Relaxed crystal structures

AlTiTaO6 (P42nm), relaxed in HSE06:
{"group": "P4_2nm", "cell": {"a": 4.568, "c": 8.849}, "sites": [["Al", "2a", 0, 0, 0], ["Ti", "2a", 0, 0, 0.3312], ["Ta", "2a", 0, 0, 0.6662], ["O", "4c", 0.1914, 0.1914, 0.163], ["O", "4c", 0.1996, 0.1996, 0.4985], ["O", "4c", 0.1957, 0.1957, 0.8376]]}

LaTiTaO6 (P312), relaxed in HSE06:
{"group": "P312", "cell": {"a": 5.205, "c": 5.168}, "sites": [["La", "1a", 0, 0, 0], ["Ti", "1d", "1/3", "2/3", 0.5], ["Ta", "1f", "2/3", "1/3", 0.5], ["O", "6l", 0.3718, -0.0034, 0.2902]]}

SrTiTeO6 (P312), relaxed in HSE06:
{"group": "P312", "cell": {"a": 5.181, "c": 5.374}, "sites": [["Sr", "1a", 0, 0, 0], ["Ti", "1d", "1/3", "2/3", 0.5], ["Te", "1f", "2/3", "1/3", 0.5], ["O", "6l", 0.3855, 0.0063, 0.3004]]}

LaTiTaO6 (P-31c), relaxed in HSE06:
{"group": "P-31c", "cell": {"a": 5.205, "c": 10.335}, "sites": [["La", "2b", 0, 0, 0], ["Ti", "2c", "1/3", "2/3", 0.25], ["Ta", "2d", "2/3", "1/3", 0.25], ["O", "12i", 0.3718, -0.0035, 0.1451]]}

YTiTaO6 (P-31c), relaxed in HSE06:
{"group": "P-31c", "cell": {"a": 5.154, "c": 9.686}, "sites": [["Y", "2b", 0, 0, 0], ["Ti", "2c", "1/3", "2/3", 0.25], ["Ta", "2d", "2/3", "1/3", 0.25], ["O", "12i", 0.3589, -0.0037, 0.1401]]}

AcTiTaO6 (P-31c), relaxed in HSE06:
{"group": "P-31c", "cell": {"a": 5.232, "c": 10.671}, "sites": [["Ac", "2b", 0, 0, 0], ["Ti", "2c", "1/3", "2/3", 0.25], ["Ta", "2d", "2/3", "1/3", 0.25], ["O", "12i", 0.3795, -0.0034, 0.1473]]}

ThTiGeO6 (P312), relaxed in HSE06:
{"group": "P312", "cell": {"a": 5.034, "c": 4.992}, "sites": [["Th", "1a", 0, 0, 0], ["Ti", "1d", "1/3", "2/3", 0.5], ["Ge", "1f", "2/3", "1/3", 0.5], ["O", "6l", 0.3727, 0.0087, 0.2868]]}

TiGeSiO6 (P1), relaxed in HSE06:
{"group": "P1", "cell": {"a": 5.035, "b": 5.417, "c": 5.756, "alpha": 88.45, "beta": 90.26, "gamma": 118.74}, "sites": [["Ti", "1a", 0.46, 0, 0], ["Si", "1a", 0.0164, 0.4851, 0.6673], ["Ge", "1a", 0.5299, 0.5142, 0.3452], ["O", "1a", 0.3747, 0.2377, 0.1546], ["O", "1a", 0.762, 0.201, 0.7957], ["O", "1a", 0.8803, 0.5601, 0.4358], ["O", "1a", 0.1374, 0.7429, 0.8456], ["O", "1a", 0.2979, 0.4381, 0.5887], ["O", "1a", 0.583, 0.8212, 0.2042]]}

TiGeSiO6 (I212121), relaxed in HSE06:
{"group": "I2_12_12_1", "cell": {"a": 10.229, "b": 10.013, "c": 4.722}, "sites": [["Ti", "4c", 0.5, 0.25, 0.6003], ["Si", "4a", 0.3418, 0, 0.25], ["Ge", "4b", 0.75, 0.0991, 0], ["O", "4b", 0.25, 0.941, 0.5], ["O", "4a", 0.8288, 0, 0.75], ["O", "8d", 0.4266, 0.1223, 0.3809], ["O", "8d", 0.6269, 0.1846, 0.8233]]}

TiBAsO6 (P1), relaxed in HSE06:
{"group": "P1", "cell": {"a": 4.631, "b": 5.25, "c": 5.438, "alpha": 88.43, "beta": 90.07, "gamma": 119.15}, "sites": [["Ti", "1a", 0.46, 0, 0], ["B", "1a", 0.0273, 0.4894, 0.6854], ["As", "1a", 0.5483, 0.5185, 0.3753], ["O", "1a", 0.3542, 0.2371, 0.1877], ["O", "1a", 0.777, 0.218, 0.7919], ["O", "1a", 0.9211, 0.5556, 0.4437], ["O", "1a", 0.1189, 0.7263, 0.8503], ["O", "1a", 0.3289, 0.4602, 0.6351], ["O", "1a", 0.6194, 0.8251, 0.2233]]}

TiGeSiO6 (Cc), relaxed in HSE06:
{"group": "Ia", "cell": {"a": 9.33, "b": 5.559, "c": 11.66, "beta": 92.05}, "sites": [["Ge", "4a", 0.25, 0.9916, 0.003], ["Si", "4a", 0.013, 0.1963, 0.1605], ["Ti", "4a", 0.9858, 0.8016, 0.8245], ["O", "4a", 0.9898, -0.0208, 0.2498], ["O", "4a", 0.0082, 1.049, 0.7271], ["O", "4a", 0.1696, 0.1702, 0.1047], ["O", "4a", 0.8857, 0.1886, 0.062], ["O", "4a", 0.8207, 0.8275, 0.8978], ["O", "4a", 0.1241, 0.8058, 0.9353]]}

TiBAsO6 (P2), relaxed in HSE06:
{"group": "P2", "cell": {"a": 9.196, "b": 4.602, "c": 5.431, "beta": 88.18}, "sites": [["Ti", "1a", 0, 0.46, 0], ["Ti", "1c", 0.5, 0.9575, 0], ["B", "2e", 0.2473, 0.7828, 0.7055], ["As", "2e", 0.2576, 0.2886, 0.3935], ["O", "2e", 0.1153, 0.2433, 0.212], ["O", "2e", 0.1153, 0.681, 0.8221], ["O", "2e", 0.2736, 0.6439, 0.4601], ["O", "2e", 0.3696, 0.7402, 0.8608], ["O", "2e", 0.2323, 0.1038, 0.6575], ["O", "2e", 0.4108, 0.1924, 0.2403]]}

TiBAsO6 (Fdd2), relaxed in HSE06:
{"group": "Fdd2", "cell": {"a": 6.76, "b": 6.965, "c": 22.57}, "sites": [["Ti", "8a", 0, 0, 0], ["B", "8a", 0.25, 0.75, 0.0783], ["As", "8a", 0.5, 0, 0.1513], ["O", "16b", 0.195, 0.914, 0.0437], ["O", "16b", 0.4305, 0.8006, 0.115], ["O", "16b", 0.313, 0.0579, 0.1969]]}

TiBAsO6 (P-1), relaxed in HSE06:
{"group": "P-1", "cell": {"a": 6.212, "b": 6.579, "c": 5.131, "alpha": 103.81, "beta": 104.27, "gamma": 85.19}, "sites": [["Ti", "2i", 0.1316, 0.8984, 0.2716], ["As", "2i", 0.2288, 0.3733, 0.2507], ["B", "2i", 0.3793, 0.2074, 0.7448], ["O", "2i", 0.0392, 0.1793, 0.1376], ["O", "2i", 0.1076, 0.6122, 0.2829], ["O", "2i", 0.3863, 0.3337, 0.0238], ["O", "2i", 0.3728, 0.359, 0.5665], ["O", "2i", 0.193, 0.0668, 0.6349], ["O", "2i", 0.5987, 0.1054, 0.7649]]}

TiBAsO6 (C2), relaxed in HSE06:
{"group": "C2", "cell": {"a": 9.561, "b": 8.682, "c": 5.128, "beta": 110.5}, "sites": [["Ti", "2a", 0, 0.903, 0], ["Ti", "2b", 0, 0.1487, 0.5], ["As", "4c", 0.3011, 0.0836, 0.0047], ["B", "4c", 0.2904, 0.9249, 0.4895], ["O", "4c", 0.1108, 0.0829, 0.8864], ["O", "4c", 0.3645, 0.2647, 0.0498], ["O", "4c", 0.3595, 0.9895, 0.7798], ["O", "4c", 0.3627, 1.0105, 0.3211], ["O", "4c", 0.1294, 0.9435, 0.3767], ["O", "4c", 0.3533, 0.7686, 0.5122]]}
